Relaxed point defects in SiGe2Se6 (I-42d)

Each is one defect in a periodic cell, named by the atoms that it adds and removes. Nearby atoms may have rearranged, and its site needn't be the most stable one. Unless it was free, the lattice is the bulk crystal's, which may come from another functional.

One Se vacancy (Ge16Se47Si8, charge +2), loosely relaxed in r2SCAN+rVV10:
71
Lattice="0 -11.5975 0 11.5975 0 0 -2.8994 2.8994 14.1987" pbc="T T T"
Si 0.01 -5.891 0.021
Si 5.78 -5.852 0.06
Se 1.47 -10.234 1.082
Se 7.18 -10.137 1.143
Se 1.409 -4.485 1.134
Se 10.166 -1.311 1.068
Se 4.385 -7.265 1.227
Se 10.223 -7.265 1.185
Se 7.206 -4.457 1.169
Se 4.655 -1.345 1.368
Ge 2.429 -0.761 1.479
Ge 8.675 0.047 2.329
Ge 2.91 -5.821 2.405
Ge 8.733 -5.823 2.373
Se 1.365 -1.544 3.411
Se 10.136 -10.151 3.548
Se 4.349 -4.345 3.544
Se 7.286 -1.424 3.54
Se 7.293 -7.263 3.573
Se 10.158 -4.349 3.55
Se 1.381 -7.169 3.68
Ge 2.901 -2.884 4.685
Ge 8.726 -2.88 4.724
Ge 8.678 -8.748 4.768
Ge 2.448 -7.948 5.609
Se 4.657 -7.334 5.751
Se 7.196 -4.232 5.939
Se 4.364 -1.422 5.861
Se 10.218 -1.448 5.917
Se 1.502 -10.074 6.01
Se 7.179 -10.148 5.966
Se 10.189 -7.399 6.018
Se 1.408 -4.232 5.954
Si 5.769 -2.823 7.033
Si -0.115 -8.892 7.137
Si 0.007 -2.831 7.07
Si 5.863 -8.728 7.168
Se 1.396 -7.41 8.116
Se 7.253 -7.284 8.248
Se -1.387 -4.268 8.165
Se 4.395 -4.256 8.165
Se 1.417 -1.465 8.231
Se 7.187 -1.462 8.2
Se 4.429 1.548 8.341
Se -1.474 1.415 8.367
Ge 0.047 -5.708 9.358
Ge 5.819 -5.738 9.367
Ge 0.008 -0.059 9.515
Ge 5.837 -0.001 9.492
Se -1.373 -7.193 10.554
Se 4.363 -7.173 10.574
Se 1.505 -4.339 10.596
Se 7.288 -4.316 10.57
Se -1.395 -1.518 10.747
Se 4.372 -1.428 10.673
Se 1.432 1.384 10.724
Se 7.337 1.376 10.741
Ge 2.924 -5.789 11.829
Ge 8.742 -5.752 11.75
Ge 8.725 -0.128 11.941
Ge 2.925 -0.027 11.919
Se 7.25 -7.236 12.88
Se 1.501 -7.313 13.002
Se 4.343 1.521 13.044
Se -1.468 -4.363 13.077
Se 4.289 -4.307 13.081
Se 7.293 -1.559 13.143
Se 1.506 -1.519 13.125
Se -1.518 1.577 13.177
Si 2.952 -8.646 14.141
Si 8.573 -8.533 14.142

One Se vacancy (Ge16Se47Si8, charge -2), relaxed in r2SCAN+rVV10:
71
Lattice="0 -11.5975 0 11.5975 0 0 -2.8994 2.8994 14.1987" pbc="T T T"
Si 0.007 -5.789 0.01
Si 5.781 -5.84 0.034
Si 5.77 -0.106 0.006
Si 0.037 -11.555 0.069
Se 4.347 -1.478 1.011
Se 10.207 -7.197 1.138
Se 1.41 -4.384 1.109
Se 7.175 -4.414 1.148
Se 10.158 -1.378 1.111
Se 1.412 -10.235 1.225
Se 7.089 -10.237 1.187
Se 4.354 -7.218 1.157
Ge 8.702 -5.802 2.338
Ge 8.672 0.01 2.334
Ge 2.844 -5.808 2.391
Ge 3.189 0.148 2.586
Se 1.508 -1.499 3.42
Se 10.104 -10.143 3.545
Se 4.315 -4.349 3.547
Se 10.13 -4.34 3.538
Se 7.268 -7.235 3.554
Se 7.266 -1.46 3.553
Se 1.512 -7.194 3.681
Ge 3.191 -8.854 4.496
Ge 2.84 -2.893 4.698
Ge 8.679 -8.704 4.768
Ge 8.702 -2.899 4.758
Se 1.422 -10.067 5.87
Se 7.102 -10.06 5.916
Se 7.176 -4.292 5.943
Se 4.35 -1.487 5.936
Se 10.168 -7.319 5.992
Se 1.407 -4.307 5.993
Se 10.207 -1.5 5.956
Se 4.333 -7.238 6.089
Si 0.057 -8.737 7.028
Si 5.767 -8.602 7.09
Si 0.002 -2.907 7.095
Si 5.779 -2.867 7.055
Se 1.401 -7.291 8.203
Se 4.411 -4.264 8.23
Se 1.388 -1.5 8.236
Se 7.191 -1.494 8.205
Se -1.378 1.541 8.245
Se 4.412 1.519 8.224
Se 7.218 -7.312 8.305
Se -1.405 -4.286 8.252
Ge -0.004 -5.822 9.424
Ge 5.81 -5.775 9.43
Ge -0.012 0.005 9.426
Ge 5.798 0.014 9.413
Se 4.352 -7.204 10.631
Se 1.443 -4.394 10.647
Se 4.366 -1.436 10.628
Se 7.261 1.422 10.634
Se -1.452 -7.222 10.667
Se 7.249 -4.357 10.665
Se -1.456 -1.415 10.655
Se 1.452 1.404 10.654
Ge 2.884 -5.823 11.873
Ge 8.685 -5.801 11.88
Ge 2.917 -0.019 11.855
Ge 8.697 0.014 11.878
Se 1.521 -1.544 13.046
Se 4.327 1.517 12.982
Se 1.508 -7.33 13.074
Se 7.302 -7.328 13.051
Se -1.508 -4.295 13.065
Se 4.286 -4.319 13.08
Se 7.293 -1.506 13.062
Se -1.513 1.499 13.098

One Se vacancy (Ge16Se47Si8, charge +1, atomic moments summing to 0.6 μB), loosely relaxed in r2SCAN+rVV10:
71
Lattice="0 -11.5975 0 11.5975 0 0 -2.8994 2.8994 14.1987" pbc="T T T"
Si 5.797 -5.815 0.042
Se 1.451 -10.255 1.108
Se 10.198 -7.209 1.116
Se 1.398 -4.423 1.099
Se 10.18 -1.336 1.074
Se 7.214 -10.147 1.18
Se 4.404 -7.22 1.193
Se 7.201 -4.42 1.179
Se 4.71 -1.284 1.474
Ge 2.433 -0.801 1.505
Ge 2.875 -5.807 2.346
Ge 8.742 -5.792 2.357
Ge 8.723 0.034 2.351
Se 1.458 -7.324 3.483
Se 7.335 -7.271 3.539
Se 4.294 -4.341 3.53
Se 10.192 -10.153 3.551
Se 10.186 -4.349 3.553
Se 1.437 -1.396 3.567
Se 7.328 -1.421 3.583
Ge 2.867 -2.899 4.726
Ge 8.73 -8.74 4.755
Ge 8.746 -2.907 4.75
Ge 2.427 -7.87 5.576
Se 4.722 -7.439 5.588
Se 7.229 -10.151 5.939
Se 7.199 -4.271 5.931
Se 4.383 -1.475 5.885
Se 1.467 -10.037 5.975
Se 10.195 -7.371 6.029
Se 1.397 -4.289 5.977
Se 10.215 -1.496 5.984
Si 5.776 -2.874 7.047
Si 5.865 -8.732 7.098
Si 0.01 -2.889 7.117
Si -0.079 -8.846 7.155
Se 4.383 -4.314 8.149
Se 1.374 -7.386 8.241
Se 7.236 -7.315 8.248
Se -1.389 -4.299 8.232
Se 7.175 -1.501 8.221
Se 4.412 1.538 8.245
Se 1.419 -1.502 8.255
Se -1.452 1.421 8.338
Ge 0.025 -5.759 9.445
Ge 5.802 -5.779 9.367
Ge 5.799 0.004 9.443
Ge 0.012 -0.052 9.495
Se -1.425 -7.199 10.641
Se 4.342 -7.185 10.6
Se 7.238 -4.34 10.587
Se 1.478 -4.349 10.653
Se -1.422 -1.49 10.711
Se 4.352 -1.416 10.657
Se 1.446 1.395 10.692
Se 7.278 1.398 10.672
Ge 8.685 -5.757 11.801
Ge 2.913 -5.791 11.861
Ge 8.697 -0.067 11.871
Ge 2.924 -0.001 11.91
Se 7.219 -7.238 12.95
Se 4.345 1.532 13.045
Se 1.511 -7.309 13.067
Se -1.5 -4.328 13.058
Se 4.3 -4.279 13.062
Se 1.512 -1.47 13.138
Se 7.277 -1.521 13.074
Se -1.54 1.573 13.089
Si 8.592 -8.557 14.143
Si 2.965 -8.654 14.189
Si 8.693 -2.926 14.178

One Se vacancy (Ge16Se47Si8, charge -1, atomic moments summing to 0.7 μB), relaxed in r2SCAN+rVV10:
71
Lattice="0 -11.5975 0 11.5975 0 0 -2.8994 2.8994 14.1987" pbc="T T T"
Si 0.001 -5.797 0.007
Si 5.78 -5.816 0.032
Si 5.78 0.005 0.047
Si 0.043 -11.569 0.051
Se 10.2 -7.209 1.125
Se 1.4 -4.406 1.146
Se 10.186 -1.379 1.124
Se 1.376 -10.157 1.193
Se 7.173 -10.166 1.167
Se 4.374 -7.221 1.156
Se 7.185 -4.412 1.155
Se 4.375 -1.291 1.227
Ge 8.714 -5.805 2.337
Ge 8.689 0.017 2.332
Ge 2.866 -5.827 2.378
Ge 3.023 0.272 2.614
Se 10.117 -10.14 3.544
Se 4.307 -4.351 3.549
Se 10.135 -4.34 3.54
Se 7.276 -1.458 3.535
Se 1.501 -1.431 3.482
Se 1.501 -7.275 3.611
Se 7.28 -7.227 3.568
Ge 3.025 -8.979 4.477
Ge 2.862 -2.879 4.716
Ge 8.69 -8.708 4.765
Ge 8.708 -2.892 4.754
Se 1.38 -10.145 5.903
Se 7.179 -10.125 5.933
Se 4.369 -7.415 5.871
Se 7.185 -4.286 5.941
Se 4.367 -1.483 5.942
Se 10.194 -7.319 5.973
Se 1.399 -4.297 5.954
Se 10.197 -1.49 5.966
Si 0.05 -8.728 7.045
Si 5.781 -8.704 7.053
Si -0.003 -2.904 7.087
Si 5.777 -2.886 7.065
Se 1.424 -7.296 8.187
Se 7.187 -7.324 8.221
Se -1.397 -4.305 8.23
Se 4.396 -4.32 8.188
Se 1.392 -1.518 8.245
Se 7.172 -1.516 8.242
Se -1.373 1.531 8.248
Se 4.403 1.494 8.233
Ge 0.009 -5.826 9.408
Ge 5.799 -5.808 9.41
Ge 0.004 0.005 9.433
Ge 5.792 0.006 9.451
Se -1.444 -7.233 10.64
Se 4.359 -7.225 10.648
Se 1.451 -4.39 10.625
Se 7.247 -4.38 10.628
Se 7.259 1.433 10.648
Se -1.449 -1.407 10.659
Se 4.357 -1.424 10.68
Se 1.463 1.416 10.654
Ge 8.7 -5.802 11.85
Ge 2.891 -5.81 11.855
Ge 2.901 0.002 11.892
Ge 8.709 0.022 11.883
Se 7.325 -7.324 13.045
Se -1.509 -4.281 13.039
Se 1.498 -7.297 13.07
Se 4.275 -4.287 13.057
Se 1.494 -1.487 13.108
Se 7.303 -1.493 13.069
Se -1.481 1.498 13.107
Se 4.287 1.525 13.077

One Si vacancy (Ge16Se48Si7, charge -4), relaxed in r2SCAN+rVV10:
71
Lattice="0 -11.5975 0 11.5975 0 0 -2.8994 2.8994 14.1987" pbc="T T T"
Si 5.799 -5.797 0
Si 5.804 -0.003 0.039
Se 1.411 -10.292 1.009
Se 10.174 -1.32 1.026
Se 4.387 -7.204 1.115
Se 10.217 -7.214 1.146
Se 1.383 -4.375 1.146
Se 7.214 -4.395 1.119
Se 7.157 -10.219 1.2
Se 4.446 -1.378 1.203
Ge 8.725 -0.159 2.238
Ge 2.878 0.166 2.228
Ge 2.868 -5.805 2.317
Ge 8.728 -5.796 2.327
Se 10.094 -10.164 3.471
Se 1.49 -7.285 3.548
Se 4.32 -4.382 3.548
Se 1.508 -1.429 3.454
Se 7.279 -7.212 3.569
Se 10.1 -4.308 3.554
Se 4.4 -10.218 3.687
Se 7.205 -1.36 3.709
Ge 2.949 -8.728 4.74
Ge 8.73 -8.725 4.706
Ge 2.869 -2.872 4.683
Ge 8.644 -2.871 4.752
Se 1.422 -4.309 5.936
Se 1.4 -10.089 5.952
Se 7.206 -10.054 5.984
Se 4.382 -7.289 5.998
Se 10.199 -7.313 5.967
Se 7.208 -4.302 6.015
Se 4.375 -1.522 5.956
Se 10.205 -1.523 5.965
Si 0.013 -8.698 7.102
Si 5.799 -8.672 7.123
Si 0.017 -2.926 7.073
Si 5.767 -2.907 7.099
Se 1.395 -7.292 8.246
Se -1.369 -4.317 8.222
Se 4.382 -4.318 8.223
Se 1.405 -1.497 8.182
Se 7.155 -1.48 8.204
Se -1.388 1.505 8.233
Se 4.408 1.5 8.23
Se 7.2 -7.293 8.266
Ge -0.03 -0.058 9.439
Ge -0.036 -5.838 9.5
Ge 5.833 -5.745 9.471
Ge 5.829 0.039 9.488
Se 7.331 -4.294 10.516
Se -1.523 -1.503 10.502
Se 1.48 -4.391 10.637
Se 4.324 -1.411 10.634
Se 1.418 1.4 10.629
Se -1.473 -7.196 10.744
Se 4.395 -7.208 10.661
Se 7.28 1.396 10.716
Ge 2.904 -5.831 11.879
Ge 2.897 0.031 11.872
Ge 8.537 -5.818 11.975
Ge 8.864 0.026 11.959
Se -1.521 -4.248 13.003
Se 7.324 -1.532 13.01
Se 1.486 -7.322 13.058
Se 4.302 -4.304 13.076
Se 1.497 -1.492 13.073
Se 4.32 1.513 13.06
Se 7.381 -7.261 13.198
Se -1.595 1.488 13.179
Si 8.698 -2.894 14.168

One Si vacancy (Ge16Se48Si7, charge -3, atomic moments summing to 0.6 μB), loosely relaxed in r2SCAN+rVV10:
71
Lattice="0 -11.5975 0 11.5975 0 0 -2.8994 2.8994 14.1987" pbc="T T T"
Si 5.793 -0.008 0.015
Se 1.543 -10.257 1.098
Se 4.395 -7.203 1.104
Se 10.219 -7.186 1.119
Se 1.391 -4.384 1.103
Se 7.204 -4.381 1.099
Se 10.065 -1.364 1.092
Se 7.157 -10.215 1.164
Se 4.443 -1.403 1.174
Ge 2.894 -5.787 2.296
Ge 8.705 -5.789 2.301
Ge 8.663 -0.139 2.292
Ge 2.946 0.123 2.301
Se 10.069 -10.159 3.481
Se 1.512 -7.258 3.526
Se 10.095 -4.323 3.532
Se 1.521 -1.434 3.493
Se 7.278 -7.209 3.554
Se 4.328 -4.376 3.554
Se 4.429 -10.219 3.734
Se 7.169 -1.37 3.74
Ge 2.951 -8.711 4.732
Ge 8.731 -8.696 4.715
Ge 2.866 -2.898 4.714
Ge 8.643 -2.883 4.737
Se 1.393 -10.075 5.924
Se 10.202 -1.529 5.939
Se 7.235 -10.044 5.996
Se 4.389 -7.27 5.982
Se 10.201 -7.269 5.952
Se 1.4 -4.315 5.964
Se 7.214 -4.325 5.995
Se 4.361 -1.562 6.01
Si 0.007 -8.679 7.067
Si 5.795 -8.673 7.101
Si 0.001 -2.911 7.084
Si 5.795 -2.936 7.117
Se 1.392 -7.283 8.219
Se 7.192 -7.284 8.238
Se 1.398 -1.487 8.197
Se 7.194 -1.525 8.232
Se -1.392 1.509 8.186
Se 4.407 1.488 8.2
Se -1.394 -4.275 8.256
Se 4.398 -4.328 8.255
Ge -0.024 -0.01 9.42
Ge 5.833 0.02 9.444
Ge -0.029 -5.815 9.464
Ge 5.821 -5.787 9.487
Se 1.48 -4.395 10.629
Se -1.487 -1.377 10.628
Se 4.328 -1.398 10.617
Se 1.415 1.427 10.632
Se -1.429 -7.252 10.656
Se 4.395 -7.243 10.684
Se 7.285 -4.402 10.671
Se 7.226 1.451 10.657
Ge 2.889 0.031 11.849
Ge 2.9 -5.837 11.868
Ge 8.58 -5.986 11.967
Ge 8.817 0.181 11.957
Se -1.552 -4.345 13.027
Se 4.293 -4.289 13.041
Se 1.499 -1.506 13.035
Se 7.348 -1.46 13.005
Se 4.303 1.511 13.033
Se 1.481 -7.307 13.059
Se 7.588 -7.653 13.211
Se -1.774 1.828 13.219
Si 8.7 -2.89 14.125
Si 2.898 -2.894 14.185

One Ge vacancy (Ge15Se48Si8, charge -4), loosely relaxed in r2SCAN+rVV10:
71
Lattice="0 -11.5975 0 11.5975 0 0 -2.8994 2.8994 14.1987" pbc="T T T"
Si 11.548 -5.78 0.006
Se 1.393 -10.204 1.131
Se 4.426 -7.199 1.124
Se 7.177 -4.425 1.127
Se 4.404 -1.392 1.128
Se 10.2 -1.371 1.133
Se 7.178 -10.177 1.164
Se 10.222 -7.219 1.198
Se 1.396 -4.419 1.152
Ge 2.924 -5.807 2.325
Ge 8.676 -5.813 2.335
Ge 2.907 0.001 2.329
Ge 8.693 0.017 2.341
Se 4.326 -10.144 3.547
Se 1.526 -7.276 3.536
Se 7.269 -7.276 3.548
Se 4.327 -4.321 3.524
Se 10.078 -4.317 3.512
Se 7.264 -1.447 3.536
Se 10.124 -10.161 3.569
Se 1.482 -1.429 3.558
Ge 2.877 -8.749 4.818
Ge 8.745 -8.664 4.796
Ge 2.853 -2.938 4.783
Ge 8.715 -2.852 4.794
Se 10.304 -7.231 5.791
Se 1.3 -4.372 5.788
Se 4.438 -7.319 5.947
Se 7.161 -4.277 5.939
Se 7.245 -10.085 5.986
Se 4.347 -1.515 5.981
Se 10.216 -1.533 6.031
Se 1.382 -10.078 6.051
Si 5.814 -8.722 7.116
Si 5.785 -2.874 7.11
Si -0.123 -8.697 7.186
Si 0.116 -2.909 7.176
Se -1.401 -4.375 8.148
Se 1.396 -7.229 8.154
Se 7.194 -1.49 8.229
Se 4.409 1.49 8.235
Se 7.203 -7.309 8.26
Se 4.4 -4.288 8.257
Se 1.286 -1.571 8.344
Se -1.317 1.578 8.344
Ge 0.001 -5.796 9.392
Ge 5.802 -5.796 9.458
Ge 5.802 -0.001 9.498
Se -1.418 -1.352 10.514
Se 1.431 1.362 10.498
Se -1.432 -7.243 10.64
Se 4.331 -7.24 10.634
Se 7.28 -4.353 10.63
Se 1.444 -4.345 10.628
Se 4.378 -1.394 10.73
Se 7.229 1.391 10.727
Ge 8.765 -0.187 11.732
Ge 2.832 0.186 11.718
Ge 2.857 -5.807 11.828
Ge 8.741 -5.79 11.836
Se 4.273 -4.318 13.045
Se 1.529 -1.477 12.994
Se -1.533 1.474 13.011
Se 1.521 -7.325 13.076
Se 7.327 -7.276 13.06
Se -1.523 -4.27 13.086
Se 7.251 -1.445 13.202
Se 4.344 1.44 13.188
Si 2.866 -2.869 14.132
Si -2.868 2.869 14.151
Si 2.945 2.876 14.185

One Ge vacancy (Ge15Se48Si8, charge -3, atomic moments summing to 0.6 μB), loosely relaxed in r2SCAN+rVV10:
71
Lattice="0 -11.5975 0 11.5975 0 0 -2.8994 2.8994 14.1987" pbc="T T T"
Si 11.595 -0.006 0.002
Se 7.159 -10.208 1.122
Se 7.226 -4.408 1.095
Se 4.389 -1.401 1.138
Se 10.155 -1.386 1.118
Se 1.376 -10.204 1.185
Se 4.444 -7.198 1.154
Se 10.241 -7.192 1.156
Se 1.415 -4.403 1.161
Ge 2.931 -5.804 2.343
Ge 8.704 -5.798 2.326
Ge 8.661 0.003 2.342
Ge 2.905 -0.004 2.361
Se 1.529 -7.283 3.53
Se 7.279 -7.262 3.519
Se 4.346 -4.326 3.535
Se 10.086 -4.292 3.506
Se 4.339 -10.154 3.564
Se 10.089 -10.156 3.554
Se 7.242 -1.45 3.553
Se 1.48 -1.441 3.578
Ge 2.884 -8.749 4.817
Ge 8.729 -8.652 4.793
Ge 2.866 -2.948 4.789
Ge 8.71 -2.849 4.798
Se 10.3 -7.21 5.767
Se 1.308 -4.392 5.779
Se 1.375 -10.078 6.036
Se 7.222 -10.075 5.981
Se 4.428 -7.316 5.959
Se 7.177 -4.278 5.959
Se 4.365 -1.526 5.992
Se 10.22 -1.534 6.031
Si -0.124 -8.679 7.147
Si 5.806 -8.71 7.131
Si 5.796 -2.887 7.13
Si 0.112 -2.934 7.15
Se 1.384 -7.254 8.184
Se -1.401 -4.358 8.18
Se 7.214 -7.312 8.264
Se 4.394 -4.29 8.264
Se 1.327 -1.614 8.304
Se 7.197 -1.481 8.254
Se 4.404 1.488 8.26
Se -1.36 1.619 8.295
Ge 0 -5.797 9.409
Ge 5.807 -5.797 9.445
Ge 5.799 0 9.513
Se -1.068 -1.098 10.518
Se 1.069 1.1 10.515
Se -1.442 -7.24 10.65
Se 1.457 -4.352 10.63
Se 4.363 -7.232 10.661
Se 7.255 -4.362 10.659
Se 4.321 -1.381 10.712
Se 7.277 1.38 10.718
Ge 2.702 0.084 11.748
Ge 2.861 -5.813 11.832
Ge 8.742 -5.784 11.845
Ge 8.893 -0.087 11.757
Se 1.475 -7.332 13.034
Se -1.477 -4.26 13.047
Se 4.234 1.463 13.034
Se 7.325 -7.253 13.084
Se 4.283 -4.338 13.055
Se 1.482 -1.547 13.064
Se 7.366 -1.465 13.054
Se -1.493 1.546 13.084
Si -2.887 -2.877 14.185
Si 2.905 -2.893 14.166
Si 2.885 2.874 14.161

One interstitial Se atom (Ge16Se49Si8, charge -2), loosely relaxed in r2SCAN+rVV10:
73
Lattice="0 -11.5975 0 11.5975 0 0 -2.8994 2.8994 14.1987" pbc="T T T"
Si 11.555 -5.927 0.017
Si 5.802 -5.794 0.075
Se 9.995 -1.279 0.769
Se 7.107 -10.142 0.914
Se 10.164 -7.344 0.987
Se 4.328 -7.214 1.123
Se 4.311 -1.365 1.062
Se 1.318 -10.229 1.175
Se 1.292 -4.455 1.169
Se 7.252 -4.576 1.251
Ge 8.575 0.063 2.179
Ge 2.877 -5.788 2.352
Ge 2.837 -0.032 2.384
Ge 8.785 -6.012 2.732
Se 9.833 -3.263 3.169
Se 7.033 -7.704 3.409
Se 10.035 -10.26 3.512
Se 4.293 -10.141 3.531
Se 4.382 -4.336 3.462
Se 6.988 -1.124 3.484
Se 1.458 -7.226 3.592
Se 1.474 -1.575 3.597
Ge 8.512 -8.872 4.724
Se -0.121 -4.15 4.679
Ge 2.866 -8.715 4.765
Ge 3.014 -2.952 4.821
Ge 8.443 -2.437 4.812
Se 10.067 -7.384 5.826
Se 1.32 -10.12 5.915
Se 7.192 -4.185 5.876
Se 4.5 -1.464 5.948
Se 4.376 -7.356 6.012
Se 7.169 -10.225 6.165
Se 9.877 -1.293 6.282
Se 1.963 -4.333 6.435
Si -0.176 -2.996 6.721
Si -0.094 -8.692 7.018
Si 5.807 -2.902 7.138
Si 5.772 -8.746 7.16
Se 1.221 -1.565 8.004
Se 1.361 -7.328 8.136
Se 7.205 -7.318 8.234
Se -1.439 -4.312 8.154
Se 4.456 -4.316 8.31
Se 4.326 1.516 8.32
Se -1.462 1.604 8.283
Se 7.14 -1.516 8.361
Ge -0.013 -5.776 9.309
Ge -0.059 -0.039 9.297
Ge 5.877 -5.795 9.482
Ge 5.694 -0.03 9.503
Se 1.449 -4.355 10.52
Se -1.433 -7.179 10.567
Se 4.35 -7.198 10.639
Se 7.305 -4.328 10.639
Se -1.472 -1.436 10.593
Se 1.383 1.345 10.578
Se 4.24 -1.483 10.658
Se 7.181 1.383 10.686
Ge 2.855 -5.763 11.798
Ge 8.799 -5.718 11.819
Ge 2.761 -0.081 11.857
Ge 8.685 -0.039 11.852
Se 1.41 -7.302 12.914
Se 7.356 -7.247 12.893
Se 4.235 -4.298 13.042
Se -1.409 -4.23 13.005
Se 4.169 1.446 13
Se -1.504 1.501 13.017
Se 1.419 -1.574 13.106
Se 7.312 -1.537 13.072
Si 2.798 -8.687 14.083
Si 8.684 -8.645 14.073

One interstitial Se atom (Ge16Se49Si8, charge -1, atomic moments summing to 0.7 μB), relaxed in r2SCAN+rVV10:
73
Lattice="0 -11.5975 0 11.5975 0 0 -2.8994 2.8994 14.1987" pbc="T T T"
Se 7.124 -10.143 0.951
Se 10.202 -7.295 1.033
Se 10.09 -1.343 0.985
Se 4.326 -7.212 1.102
Se 7.156 -4.492 1.078
Se 4.329 -1.385 1.097
Se 1.338 -10.222 1.225
Se 1.318 -4.42 1.171
Ge 8.588 0.061 2.21
Ge 2.884 -5.783 2.345
Ge 8.605 -5.961 2.414
Ge 2.85 -0.047 2.413
Se 9.757 -3.7 3.169
Se 10.014 -10.16 3.484
Se 7.015 -7.505 3.486
Se 4.396 -4.359 3.477
Se 7.028 -1.196 3.474
Se 4.297 -10.142 3.559
Se 1.481 -7.235 3.586
Se 1.495 -1.603 3.628
Ge 8.53 -8.783 4.72
Ge 2.882 -8.704 4.793
Se 0.007 -4.267 4.784
Ge 3.066 -2.942 4.842
Ge 8.449 -2.56 4.766
Se 10.07 -7.329 5.833
Se 1.319 -10.114 5.909
Se 7.179 -4.221 5.903
Se 4.355 -7.314 6.045
Se 4.533 -1.441 5.954
Se 7.152 -10.17 6.075
Se 9.923 -1.344 6.13
Se 2.011 -4.355 6.448
Si -0.183 -3.019 6.762
Si -0.104 -8.691 6.997
Si 5.773 -8.719 7.149
Si 5.842 -2.866 7.15
Se 1.226 -1.584 7.998
Se 1.317 -7.308 8.131
Se 7.21 -7.294 8.216
Se -1.477 -4.301 8.188
Se -1.482 1.572 8.221
Se 4.482 -4.258 8.345
Se 7.199 -1.475 8.338
Se 4.355 1.512 8.299
Ge -0.055 -5.782 9.337
Ge -0.063 -0.038 9.272
Ge 5.87 -5.806 9.489
Ge 5.735 -0.011 9.498
Se 1.441 -4.373 10.516
Se 1.376 1.375 10.533
Se -1.452 -7.215 10.596
Se 4.347 -7.223 10.627
Se 4.258 -1.452 10.648
Se -1.5 -1.415 10.57
Se 7.284 -4.347 10.683
Se 7.178 1.419 10.716
Ge 2.839 -5.801 11.781
Ge 8.769 -5.763 11.848
Ge 2.769 -0.034 11.818
Ge 8.695 -0.006 11.854
Se 1.405 -7.31 12.942
Se 7.342 -7.266 13.001
Se -1.432 -4.266 13.034
Se 4.207 -4.304 13.008
Se 1.372 -1.539 13.01
Se 4.169 1.466 13.018
Se 7.311 -1.519 13.063
Se -1.505 1.503 13.063
Si 2.794 -8.684 14.121
Si 8.692 -8.669 14.166
Si 8.686 -2.964 14.194
Si 2.809 -2.902 14.154

One interstitial Si atom (Ge16Se48Si9, charge +4), relaxed in r2SCAN+rVV10:
73
Lattice="0 -11.5975 0 11.5975 0 0 -2.8994 2.8994 14.1987" pbc="T T T"
Se 7.193 -4.319 1.032
Se 4.404 -1.476 1.031
Se 1.474 -10.229 1.092
Se 7.122 -10.194 1.149
Se 4.478 -7.197 1.149
Se 10.124 -7.174 1.086
Se 1.376 -4.372 1.121
Se 10.213 -1.431 1.117
Ge 2.864 -5.847 2.197
Ge 8.732 0.048 2.196
Si 5.801 -2.893 2.328
Ge 8.777 -5.846 2.467
Ge 2.824 0.042 2.47
Se 10.147 -4.272 3.532
Se 1.448 -1.522 3.541
Se 10.069 -10.266 3.614
Se 4.343 -10.15 3.568
Se 7.255 -7.241 3.571
Se 1.524 -7.127 3.616
Se 4.405 -4.297 3.615
Se 7.189 -1.495 3.624
Ge 2.902 -8.693 4.799
Ge 8.693 -8.701 4.801
Ge 8.704 -3.066 4.939
Ge 2.886 -2.742 4.941
Se 1.376 -10.101 5.926
Se 10.226 -7.295 5.922
Se 7.185 -10.097 5.971
Se 4.407 -7.293 5.972
Se 1.442 -4.295 5.983
Se 10.16 -1.522 5.978
Se 7.122 -4.389 6.052
Se 4.471 -1.421 6.053
Si 0 -8.698 7.104
Si 5.799 -8.692 7.136
Si -0.003 -2.912 7.141
Si 5.797 -2.905 7.215
Se 1.412 -7.301 8.223
Se -1.403 -4.331 8.222
Se 1.392 -1.478 8.214
Se -1.425 1.509 8.209
Se 4.387 1.51 8.25
Se 7.217 -7.308 8.259
Se 4.378 -4.317 8.282
Se 7.228 -1.496 8.27
Ge -0.01 -5.838 9.438
Ge -0.028 0.015 9.414
Ge 5.811 0.025 9.441
Ge 5.821 -5.805 9.463
Se -1.439 -1.44 10.633
Se 4.363 -1.446 10.614
Se 1.44 1.462 10.596
Se 7.265 1.456 10.635
Se -1.45 -7.26 10.658
Se 4.377 -7.23 10.689
Se 1.413 -4.381 10.659
Se 7.264 -4.361 10.655
Ge 2.889 0.003 11.733
Ge 2.895 -5.794 11.817
Ge 8.708 -5.806 11.838
Ge 8.701 -0.002 11.81
Se 4.287 -4.253 13.049
Se 7.3 -1.499 13.038
Se 1.421 -1.447 12.977
Se 4.364 1.446 12.978
Se -1.501 1.493 13.045
Se 1.505 -7.334 13.057
Se 7.301 -7.273 13.095
Se -1.495 -4.32 13.086
Si 3.019 -8.698 14.043
Si 2.777 -2.89 14.042
Si 8.702 -8.703 14.16
Si 8.694 -2.901 14.156
